Relaxed crystal structures

Pd3P4S2 (P21/c), relaxed in r2SCAN+rVV10:
{"group": "P2_1/c", "cell": {"a": 9.652, "b": 5.752, "c": 5.771, "beta": 96.71}, "sites": [["Pd", "2a", 0, 0, 0], ["Pd", "4e", 0.3099, 0.0032, 0.8719], ["P", "4e", 0.0409, 0.1251, 0.3812], ["P", "4e", 0.2686, 0.1209, 0.4864], ["S", "4e", 0.3625, 0.8847, 0.268]]}

NiPdP4 (P-1), relaxed in r2SCAN+rVV10:
{"group": "P-1", "cell": {"a": 4.303, "b": 5.72, "c": 5.736, "alpha": 90.07, "beta": 66.83, "gamma": 50.47}, "sites": [["Pd", "1a", 0, 0, 0], ["Ni", "1g", 0, 0.5, 0.5], ["P", "2i", 0.8836, 0.4333, 0.1738], ["P", "2i", 0.116, 0.8054, 0.3424]]}

Pd5P8S2 (P21/c), relaxed in r2SCAN+rVV10:
{"group": "P2_1/c", "cell": {"a": 15.747, "b": 5.799, "c": 5.817, "beta": 102.59}, "sites": [["Pd", "2a", 0, 0, 0], ["Pd", "4e", 0.1908, -0.0006, 0.9226], ["Pd", "4e", 0.3828, 0.9961, 0.8441], ["P", "4e", 0.0247, 0.1256, 0.3878], ["P", "4e", 0.1663, 0.1261, 0.5352], ["P", "4e", 0.2154, 0.8747, 0.3104], ["P", "4e", 0.3577, 0.8784, 0.4523], ["S", "4e", 0.4141, 0.1162, 0.2483]]}

PdPtP4 (P21/c), relaxed in r2SCAN+rVV10:
{"group": "P2_1/c", "cell": {"a": 5.72, "b": 5.718, "c": 5.719, "beta": 90.05}, "sites": [["Pd", "2a", 0, 0, 0], ["Pt", "2d", 0.5, 0, 0.5], ["P", "4e", 0.3906, 0.39, 0.3895], ["P", "4e", 0.1104, 0.6101, 0.8908]]}

NiPd2P4S2 (P21/c), relaxed in r2SCAN+rVV10:
{"group": "P2_1/c", "cell": {"a": 9.607, "b": 5.645, "c": 5.662, "beta": 96.07}, "sites": [["Ni", "2a", 0, 0, 0], ["Pd", "4e", 0.3058, -0.0001, 0.8566], ["P", "4e", 0.0316, 0.1333, 0.3694], ["P", "4e", 0.2611, 0.1238, 0.4698], ["S", "4e", 0.3635, 0.89, 0.2538]]}

Pd2P3S (C2/c), relaxed in r2SCAN+rVV10:
{"group": "C2/c", "cell": {"a": 24.972, "b": 5.782, "c": 5.801, "beta": 92.84}, "sites": [["Pd", "8f", 0.0589, 0.2505, 0.8573], ["Pd", "8f", 0.1776, 0.2536, 0.073], ["P", "8f", 0.0436, 0.1242, 0.2271], ["P", "8f", 0.0743, 0.3751, 0.4873], ["P", "8f", 0.1619, 0.3714, 0.4468], ["S", "8f", 0.1971, 0.1341, 0.6914]]}

Pd3P4S2 (Pbca), relaxed in r2SCAN+rVV10:
{"group": "Pbca", "cell": {"a": 19.131, "b": 5.752, "c": 5.77}, "sites": [["Pd", "4a", 0, 0, 0], ["Pd", "8c", 0.156, 0.0038, 0.8118], ["P", "8c", 0.0205, 0.1251, 0.3732], ["P", "8c", 0.1343, 0.1212, 0.4349], ["S", "8c", 0.1819, 0.8854, 0.1983]]}

K2PdP2 (Cmcm), relaxed in r2SCAN+rVV10:
{"group": "Cmcm", "cell": {"a": 6.282, "b": 14.016, "c": 5.838}, "sites": [["Pd", "4a", 0, 0, 0], ["P", "8g", 0.1727, 0.1124, 0.25], ["K", "4c", 0, 0.4204, 0.25], ["K", "4c", 0, 0.7902, 0.25]]}

Pd2PtP4S2 (P21/c), relaxed in r2SCAN+rVV10:
{"group": "P2_1/c", "cell": {"a": 9.707, "b": 5.741, "c": 5.757, "beta": 96.31}, "sites": [["Pt", "2a", 0, 0, 0], ["Pd", "4e", 0.3095, 0.0029, 0.8733], ["P", "4e", 0.0423, 0.1248, 0.3814], ["P", "4e", 0.2695, 0.1198, 0.4878], ["S", "4e", 0.3637, 0.8845, 0.2694]]}

Pd2P3S (Pbcn), relaxed in r2SCAN+rVV10:
{"group": "Pbcn", "cell": {"a": 24.897, "b": 5.783, "c": 5.8}, "sites": [["Pd", "8d", 0.0592, 0.2504, 0.1555], ["Pd", "8d", 0.1785, 0.2542, 0.9656], ["P", "8d", 0.0437, 0.124, 0.7825], ["P", "8d", 0.0744, 0.3749, 0.5288], ["P", "8d", 0.162, 0.3716, 0.5889], ["S", "8d", 0.1978, 0.1349, 0.3521]]}

Pd2P3S (P21), relaxed in r2SCAN+rVV10:
{"group": "P2_1", "cell": {"a": 5.768, "b": 5.776, "c": 5.796, "beta": 88.3}, "sites": [["Pd", "2a", 0.0004, -0.0085, 0.7396], ["Pd", "2a", 0.5095, 0, 0.2499], ["P", "2a", 0.394, 0.3903, 0.1459], ["P", "2a", 0.6056, 0.6079, 0.3606], ["P", "2a", 0.1092, 0.6045, 0.6401], ["S", "2a", 0.8926, 0.395, 0.8564]]}
